Relaxed structures: amorphous Ge48S47Se5

A learned potential made each cell by melting and quenching, and DFT then relaxed it at 0 K.

A cell of the glass, with its volume free (Ge48S47Se5), relaxed in r2SCAN+rVV10:
100
Lattice="13.3838 0 0 0 13.3838 0 0 0 13.3838" pbc="T T T"
Ge 13.039 0.245 0.247
Ge 3.257 2.505 0.36
S 1.655 12.613 0.449
S 3.793 8.621 0.48
Se 1.08 5.839 0.551
Ge 1.658 8.226 0.902
S 8.904 2.1 1.015
Ge 12.128 10.025 1.123
Ge 8.345 4.316 1.221
S 8.086 9.917 1.39
Ge 6.583 13.181 1.417
Se 4.473 5.713 1.453
Ge 11.028 7.075 1.688
S 5.002 11.551 1.691
Ge 5.176 1.838 1.809
S 1.581 2.776 1.857
S 12.136 1.124 2.047
Ge 6.048 4.104 2.32
S 10.236 4.978 2.438
Ge 9.319 8.603 2.723
Ge 6.143 9.707 2.801
S 0.332 10.692 2.827
Ge 10.816 11.772 2.955
Ge 8.406 12.68 3.059
Ge 1.026 8.622 3.274
Ge 0.275 0.067 3.602
S 4.192 1.106 3.719
Ge 12.584 6.985 3.679
Ge 2.587 2.664 3.821
S 7.87 7.327 3.803
S 0.211 5.041 4.128
S 10.412 9.843 4.245
S 7.146 11.29 4.36
S 8.252 1.112 4.464
S 5.861 4.658 4.513
S 2.916 8.726 4.536
Ge 9.245 5.619 4.636
Ge 10.621 1.751 4.84
Ge 3.621 4.619 4.949
S 11.668 12.929 4.884
S 1.045 1.874 5.297
S 11.211 6.918 5.498
Ge 2.837 6.844 5.788
Ge 6.563 13.154 5.876
Ge 8.482 3.348 6.341
Ge 12.684 5.098 6.303
Ge 2.747 0.518 6.538
S 1.306 11.917 6.62
Ge 8.651 9.885 6.675
Se 5.029 10.831 6.81
S 3.248 3.72 7.007
S 0.961 6.885 7.034
S 10.429 1.918 7.198
S 4.538 7.105 7.281
Se 8.207 5.657 7.43
Ge 2.729 10.231 7.523
S 8.091 12.182 7.481
S 6.784 2.389 7.583
S 10.929 9.915 7.641
Ge 10.448 12.936 7.712
Ge 13.244 12.989 8.232
Ge 4.266 5.151 8.415
Ge 6.599 4.358 8.575
Se 1.749 1.316 8.776
Ge 0.931 8.544 8.915
Ge 5.581 11.526 9.049
S 7.961 8.821 9.06
S 10.894 6.491 9.317
Ge 10.215 8.64 9.284
S 5.26 0.402 9.511
S 3.309 11.096 9.815
Ge 5.146 8.409 10.019
S 0.274 11.529 10.028
S 10.278 13.111 10.079
Ge 3.195 13.36 10.15
S 0.637 4.881 10.209
Ge 12.89 6.902 10.37
Ge 7.707 10.846 10.363
Ge 2.758 5.605 10.458
S 2.646 7.858 10.501
S 8.894 2.251 10.635
Ge 7.556 4.109 10.802
Ge 11.61 11.566 10.837
S 5.774 6.493 11.111
S 10.807 9.517 11.262
S 0.15 1.592 11.929
S 6.112 9.743 11.956
Ge 2.242 0.775 12.315
S 6.106 3.135 12.309
S 11.131 4.472 12.414
Ge 9.04 5.274 12.387
Ge 7.843 1.681 12.472
S 8.976 7.452 12.521
S 7.187 12.963 12.633
Ge 12.218 6.46 12.802
Ge 3.198 4.855 12.918
S 0.367 9.356 12.907
Ge 4.078 10.768 12.942
Ge 6.636 7.617 13.115
S 11.476 12.064 13.085

A cell of the glass, with its volume free (Ge48S47Se5), relaxed in r2SCAN+rVV10:
100
Lattice="13.3472 0 0 0 13.3472 0 0 0 13.3472" pbc="T T T"
Ge 3.326 0.732 0.073
Ge 12.006 9.714 0.447
S 11.665 0.049 0.533
S 10.845 5.78 0.595
S 1.371 2.005 0.894
Ge 10.242 1.808 1.017
Ge 7.48 9.649 1.019
Ge 1.776 8.578 1.136
S 4.55 5.64 1.175
Ge 10.508 11.566 1.19
Ge 7.218 13.036 1.164
Se 0.978 6.423 1.662
Ge 0.819 13.134 1.728
Ge 11.186 7.818 1.818
S 0.397 10.158 1.904
Ge 11.475 3.91 2.113
S 3.677 9.084 2.174
S 3.444 12.719 2.178
S 8.782 0.91 2.456
S 9.197 8.729 2.56
Ge 3.672 4.134 2.659
S 7.518 4.799 2.682
Ge 4.504 7.113 2.822
S 7.184 11.265 2.84
Ge 1.312 3.255 2.906
Se 5.495 2.571 2.983
Ge 9.474 10.991 3.424
Ge 13.059 7.298 3.569
Ge 4.03 0.887 3.718
Ge 9.463 4.381 3.677
S 6.301 8.027 3.666
S 3.543 5.769 4.391
S 2.242 1.834 4.633
S 11.626 1.841 4.615
Ge 7.109 6.061 4.562
Ge 1.025 9.111 4.814
S 12.835 5.527 4.887
S 9.343 6.295 4.901
Ge 0.569 12.665 4.859
Ge 3.374 10.492 5.034
S 12.634 10.613 5.192
S 5.241 13.145 5.324
Ge 9.836 2.803 5.605
Ge 8.607 11.562 5.895
S 8.09 9.187 6.321
Ge 12.55 0.768 6.387
Ge 5.225 5.689 6.421
S 2.107 12 6.576
S 11.249 8.085 6.696
S 8.777 1.214 6.784
S 6.209 3.377 6.776
S 1.072 8.14 6.89
Se 4.357 8.943 6.946
Ge 3.815 0.206 7.03
Ge 12.847 6.31 7.123
Ge 6.317 10.508 7.207
S 10.718 4.115 7.263
Se 0.514 2.442 7.458
Ge 12.625 9.849 7.536
S 10.124 11.446 7.632
Ge 9.235 7.595 7.75
Ge 10.588 0.284 7.883
S 3.139 4.205 7.985
Ge 4.427 2.445 8.167
Ge 7.047 4.041 8.849
S 4.143 12.227 8.88
Se 6.488 6.377 9.046
Ge 2.91 9.498 9.003
Ge 9.496 3.764 9.096
S 13.228 12.685 9.319
S 6.891 10.136 9.533
S 7.304 0.524 9.556
Ge 0.406 1.438 9.589
S 2.699 7.094 9.604
Ge 10.188 8.763 10.062
Ge 6.042 12.204 10.081
Ge 10.317 1.642 10.162
Ge 2.137 4.094 10.162
Ge 5.881 2.395 10.339
S 10.488 5.467 10.252
S 12.627 8.168 10.265
S 2.41 1.748 10.478
Ge 4.632 6.375 10.604
S 10.711 10.871 10.691
Ge 1.387 11.531 10.744
Ge 4.845 9.596 10.784
S 12.275 2.375 11
S 4.159 4.379 11.429
Ge 1.036 6.837 11.479
Ge 12.724 10.146 11.461
Ge 9.366 5.962 12.118
S 5.409 7.86 12.088
S 9.253 8.178 12.104
S 5.244 11.489 12.062
S 9.069 1.664 12.29
S 2.025 8.803 12.316
S 7.401 5.013 12.387
Ge 6.98 2.726 12.804
S 1.716 12.403 12.941
S 8.659 11.529 13.223

A cell of the glass, with its volume free (Ge48S47Se5), relaxed in r2SCAN+rVV10:
100
Lattice="13.4177 0 0 0 13.4177 0 0 0 13.4177" pbc="T T T"
S 11.24 6.636 0.244
S 5.179 1.569 0.335
Ge 12.421 9.89 0.3
S 13.306 12.05 0.327
S 8.571 0.331 0.505
Ge 4.564 3.736 0.625
S 5.894 6.836 1.134
Ge 2.653 9.026 1.206
S 6.894 10.909 1.457
Ge 0.35 1.983 1.637
S 2.355 0.795 2.055
Ge 2.475 11.625 2.117
S 1.855 6.926 2.151
S 9.277 4.625 2.29
Ge 10.419 6.591 2.305
S 8.989 8.217 2.641
S 12.679 9.575 2.812
S 4.465 4.217 2.865
Ge 5.34 9.721 3.044
S 9.933 11.614 3.114
S 11.782 1.439 3.321
S 0.992 3.537 3.437
Ge 4.043 6.481 3.518
Ge 0.238 7.715 3.573
Ge 7.507 12.171 3.55
Ge 0.39 11.565 3.684
S 4.211 11.597 3.685
S 12.022 6.204 3.843
S 7.379 2.292 3.89
Ge 11.642 12.694 4.185
Ge 8.361 4.259 4.262
Ge 9.53 9.549 4.524
Ge 3.214 3.057 4.607
S 7.158 10.139 4.697
S 7.034 6.019 4.796
Ge 13.304 2.195 4.863
S 1.106 0.475 5.483
S 2.918 5.387 5.526
Se 1.12 8.061 5.717
S 9.985 4.122 5.837
Ge 0.623 10.387 5.838
Ge 7.277 1.73 6.082
Se 5.697 13.362 6.242
S 9.099 12.216 6.381
Ge 11.101 13.271 6.511
Ge 9.592 6.568 6.639
S 4.732 8.492 6.613
Ge 9.658 1.914 6.733
S 12.89 3.167 6.763
Ge 6.416 5.379 6.874
S 2.343 11.413 6.92
S 5.889 3.247 7.042
S 12.205 10.42 7.109
Ge 4.174 6.381 7.198
S 3.047 2.081 7.588
Ge 0.845 1.388 7.791
Ge 3.509 9.849 7.937
Se 8.191 9.392 8.191
Ge 12.757 12.4 8.235
S 8.064 5.862 8.27
S 11.259 7.236 8.371
Ge 8.547 11.759 8.518
Ge 6.251 12.723 8.473
S 9.698 1.733 8.972
S 0.931 5.33 9.066
Ge 2.757 6.592 9.277
S 2.079 8.741 9.25
Ge 4.04 2.805 9.451
Se 4.754 11.178 9.477
Ge 9.891 8.541 9.593
Ge 10.757 11.999 9.659
Se 6.021 1.019 10.143
Ge 6.527 7.558 10.149
Ge 7.991 2.745 10.17
Ge 12.824 6.634 10.261
S 11.376 4.73 10.578
S 11.206 9.973 10.68
S 0.173 1.811 10.917
S 5.837 5.394 11.169
S 8.732 7.384 11.154
Ge 2.409 1.972 11.309
Ge 3.669 6.042 11.51
S 10.915 13.252 11.575
S 8.079 11.067 11.744
Ge 1.281 11.366 11.948
Ge 12.585 3.457 12.006
S 5.602 9.085 11.955
Ge 9.346 1.492 12.096
Ge 2.575 4.09 12.544
Ge 9.767 5.205 12.484
S 1.163 9.033 12.811
S 3.473 11.88 12.923
Ge 6.581 12.49 13.021
S 0.527 4.761 13.246
Ge 4.296 7.736 13.221
Ge 7.688 9.099 13.232
Ge 9.86 11.747 13.188
Ge 3.158 0.652 13.311
S 10.873 2.786 13.349
Ge 6.684 4.936 13.387

A cell of the glass, with its volume free (Ge48S47Se5), relaxed in r2SCAN+rVV10:
100
Lattice="13.4867 0 0 0 13.4867 0 0 0 13.4867" pbc="T T T"
Ge 2.847 6.904 0.14
S 9.247 7.472 0.19
Ge 4.283 10.216 0.274
Ge 10.563 1.225 0.368
S 2.553 1.623 0.494
Se 8.216 0.871 0.776
Ge 6.567 2.946 0.868
S 5.311 12.943 1.475
S 13.231 6.834 1.606
S 8.063 4.557 1.726
S 11.222 10.123 1.729
Ge 11.064 5.576 2.041
Se 6.035 7.577 2.11
Ge 9.393 8.889 2.074
Ge 7.061 9.883 2.18
Ge 1.69 11.506 2.153
S 11.646 1.45 2.27
Ge 1.649 5.494 2.306
S 2.257 9.358 2.373
Ge 3.654 12.806 3.049
Ge 9.756 2.618 3.07
Ge 5.727 2.614 3.296
Ge 0.483 8.241 3.285
Ge 7.145 5.667 3.448
S 10.4 7.347 3.491
S 0 11.98 3.506
S 1.411 2.5 3.738
Ge 12.244 10.079 3.775
Ge 3.521 1.641 3.9
S 5.18 4.725 3.969
Se 8.839 12.173 4.007
S 10.92 4.37 4.219
S 1.679 6.623 4.293
Ge 7.001 10.663 4.528
Ge 8.74 0.994 4.884
Se 4.732 11.607 4.856
S 6.544 1.447 5.098
Ge 9.251 5.89 5.08
Ge 10.897 11.18 5.719
Ge 1.457 2.249 5.955
S 9.711 9.131 6.137
Ge 2.367 11.641 6.129
S 3.531 1.493 6.177
S 2.553 9.236 6.283
S 6.468 7.878 6.643
Se 13.343 0.7 6.749
Ge 7.607 9.852 6.777
Ge 8.897 3.492 6.902
S 1.135 4.236 6.892
S 12.874 7.211 6.946
S 6.627 4.266 7.102
S 9.122 1.079 7.224
S 12.932 10.687 7.421
Ge 0.758 8.861 7.566
Ge 10.765 7.595 7.894
Ge 4.404 7.924 7.89
Ge 7.732 6.155 8.325
Ge 7.153 0.371 8.418
S 2.777 12.094 8.35
Ge 1.175 0.091 8.635
Ge 7.972 11.396 8.742
Ge 5.402 3.57 8.972
Ge 1.137 3.66 9.034
Ge 11.453 9.773 8.979
S 9.373 4.133 9.085
S 4.914 9.781 9.151
S 10.186 11.621 9.171
S 2.309 1.805 9.551
S 1.596 8.858 9.635
S 12.536 3.348 9.701
S 5.659 5.897 9.871
S 2.264 5.337 9.957
S 13.117 12.735 10.007
Ge 7.629 3.159 10.168
Ge 6.876 9.835 10.25
S 8.48 1.015 10.409
S 8.422 8.143 10.355
Ge 13.149 9.134 10.755
S 12.545 6.981 11.29
S 5.305 1.264 11.73
Ge 12.854 2.662 11.8
Ge 1.114 6.152 11.78
Ge 9.964 9.091 11.942
Ge 13.252 0.155 12.049
Ge 3.058 3.185 12.144
S 7.877 4.23 12.146
Ge 6.208 5.725 12.059
S 3.223 11.912 12.145
Ge 7.203 13.331 12.063
S 3.95 8.39 12.313
S 10.811 3.064 12.582
Ge 6.614 10.179 12.677
S 11.224 12.93 12.715
S 0.267 9.855 12.823
S 0.774 4.097 12.904
S 8.77 10.84 12.908
Ge 1.149 11.882 13.197
Ge 4.084 0.243 13.253
S 4.389 5.006 13.298
Ge 6.958 7.751 13.294

A cell of the glass, with its volume free (Ge48S47Se5), relaxed in r2SCAN+rVV10:
100
Lattice="13.455 0 0 0 13.455 0 0 0 13.455" pbc="T T T"
S 0.614 1.023 0.161
S 5.835 9.921 0.214
Ge 1.122 3.6 0.267
Ge 6.263 2.666 0.539
S 9.397 9.095 0.457
Ge 4.456 4.377 0.619
S 12.497 11.115 0.681
S 8.428 3.055 0.88
Ge 3.711 6.764 0.994
Ge 9.654 6.996 1.186
S 1.505 6.334 1.342
S 4.189 12.932 1.413
S 3.007 2.902 1.67
S 7.524 6.596 1.675
Ge 5.739 11.336 1.921
S 7.541 12.773 1.936
Ge 5.866 0.801 2.051
S 12.889 3.702 2.079
Ge 13.051 1.373 2.22
Ge 10.867 0.023 2.444
S 2.669 9.828 2.421
Ge 4.467 8.315 2.845
S 10.935 6.838 2.95
Ge 11.839 9.947 2.904
Ge 0.81 9.238 3.522
Ge 10.177 4.629 3.631
Ge 1.251 6.777 3.621
S 6.037 4.475 3.819
Ge 7.894 5.727 3.766
S 12.368 12.107 3.832
Se 1.286 0.993 3.9
Ge 0.654 4.387 3.92
S 9.754 1.336 4.055
Ge 2.702 2.981 4.076
S 5.374 1.259 4.209
Se 8.133 9.813 4.154
Ge 5.75 10.297 4.184
Se 3.514 6.875 4.6
Ge 6.996 2.845 5.232
Ge 7.899 7.757 5.361
Ge 5.829 12.69 5.358
S 11.53 8.81 5.474
Ge 11.336 1.514 5.583
S 1.337 10.17 5.589
Ge 12.57 3.661 5.674
S 10.808 5.056 5.988
Ge 11.99 12.666 6.029
Ge 4.364 8.999 6.262
S 7.648 13.354 6.566
Ge 13.336 8.971 6.729
S 4.014 12.794 6.805
Se 5.11 3.203 6.941
S 6.229 7.777 6.887
Ge 9.923 8.091 6.945
Ge 3.108 1.554 7.102
S 0.663 6.962 7.29
S 0.342 13.364 7.492
S 0.208 3.589 7.639
S 10.586 1.638 7.797
Se 9.098 10.327 7.77
S 8.108 4.865 8.05
Ge 2.79 7.72 8.132
Ge 11.068 11.897 8.283
Ge 10.35 4.33 8.381
Ge 12.787 1.695 8.454
S 12.68 10.142 8.574
Ge 6.722 13.263 8.621
Ge 5.129 11.31 8.683
Ge 5.778 2.102 8.967
Ge 11.036 6.887 8.981
S 3.766 5.874 9.093
Ge 1.353 11.166 9.121
S 3.595 1.843 9.55
Ge 7.384 3.83 9.904
S 8.544 13.237 9.892
S 1.838 8.802 10.012
Ge 8.954 9.707 10.089
Ge 13.322 7.508 10.192
S 6.751 9.691 10.445
S 13.292 1.962 10.563
S 9.592 7.652 10.557
S 9.324 3.002 10.836
S 0.705 5.561 11.023
S 4.297 11.897 10.95
Ge 2.914 5.837 11.133
S 10.237 11.136 11.317
S 0.648 11.95 11.253
S 6.937 5.223 11.675
Ge 3.727 0.637 11.753
Ge 12.454 0.255 11.97
S 3.6 3.884 12.021
Ge 6.356 11.343 11.985
S 6.114 1.392 12.052
Ge 8.054 13.31 12.205
S 3.781 7.514 12.333
S 12.876 8.373 12.429
Ge 8.799 4.353 12.544
Ge 11.197 9.79 12.831
Ge 1.045 10.249 12.944
S 10.542 5.608 13.076

A cell of the glass, with its volume free (Ge48S47Se5), relaxed in r2SCAN+rVV10:
100
Lattice="13.3439 0 0 0 13.3439 0 0 0 13.3439" pbc="T T T"
Se 11.159 9.833 0.015
S 0.475 5.073 0.12
S 11.516 2.381 0.455
S 3.643 4.503 0.548
Ge 11.803 12.382 0.465
Ge 0.394 1.219 0.787
Ge 5.326 3.031 0.822
S 2.196 12.21 0.934
Ge 4.538 12.152 0.895
S 7.864 0.468 0.973
S 9.029 4.469 1.292
S 7.923 8.158 1.722
S 0.649 8.968 1.696
Ge 9.716 12.88 1.834
Ge 6.912 4.558 2.038
Ge 5.998 6.982 2.391
S 4.489 1.716 2.595
Ge 11.572 2.669 2.708
S 11.577 6.502 2.706
Ge 1.484 10.943 2.707
S 12.595 11.751 2.838
S 0.351 2.053 3.021
Ge 1.824 7.194 3.03
Ge 10.254 4.751 3.122
S 3.706 8.536 3.084
S 8.989 11.149 3.05
S 5.139 11.429 3.058
Ge 6.36 0.146 3.411
S 10.223 1.038 3.604
S 7.178 3.309 3.921
Ge 10.999 10.116 3.884
S 4.014 5.128 4.327
Ge 5.003 3.039 4.546
Ge 3.413 10.407 4.453
S 7.174 6.997 4.664
Ge 12.178 13.334 4.778
Ge 12.275 6.592 4.852
Se 0.582 8.249 5.005
Se 13.232 4.48 5.21
Ge 8.991 5.616 5.163
S 3.082 13.263 5.209
Ge 5.111 0.745 5.625
Ge 8.661 12.241 5.71
Ge 5.338 6.175 5.795
S 10.961 11.507 5.859
S 10.427 7.125 6.054
Ge 1.255 0.844 6.227
S 8.223 2.13 6.586
S 7.682 10.315 6.557
S 4.43 7.969 6.683
Ge 5.504 10.934 6.849
S 11.693 2.079 6.858
Ge 7.999 4.265 7.001
S 5.814 4.62 7.347
Se 2.238 2.819 7.366
Ge 13.159 3.891 7.654
Ge 1.769 8.825 7.69
Se 5.545 0.121 7.936
S 12.635 9.077 7.886
S 1.304 12.483 8.02
S 1.375 6.458 8.265
S 9.296 12.804 8.251
Ge 10.97 0.922 8.618
Ge 7.754 1.194 8.648
S 7.401 7.627 8.642
Ge 12.403 6.77 8.797
S 9.109 4.743 9.005
Ge 5.091 7.862 9.058
S 5.456 10.277 9.25
Ge 12.78 12.73 9.376
Ge 3.486 2.259 9.52
Ge 12.094 10.38 9.607
S 9.967 9.728 9.742
Ge 2.558 13.127 9.935
S 2.146 9.199 10.049
Ge 9.906 2.714 10.09
Ge 2.877 5.75 10.077
Ge 7.659 6.15 10.231
Ge 3.629 10.831 10.547
Ge 6.316 2.937 10.557
S 1.87 3.536 10.714
S 11.907 3.507 10.697
S 5.94 5.138 11.203
S 12.644 7.303 11.199
S 0.621 13.037 11.246
Ge 13.122 9.545 11.695
Ge 9.657 10.691 11.705
S 10.264 12.849 11.675
S 8.519 2.693 11.864
S 8.848 6.968 11.938
Ge 7.909 0.333 11.983
Ge 1.396 6.65 12.004
S 5.244 1.726 12.296
S 7.534 10.513 12.294
S 5.201 7.933 12.552
Ge 11.487 4.618 12.744
Ge 4.095 9.973 12.942
Ge 7.368 8.35 12.961
Ge 1.905 3.271 13.061
Ge 1.782 8.916 13.074
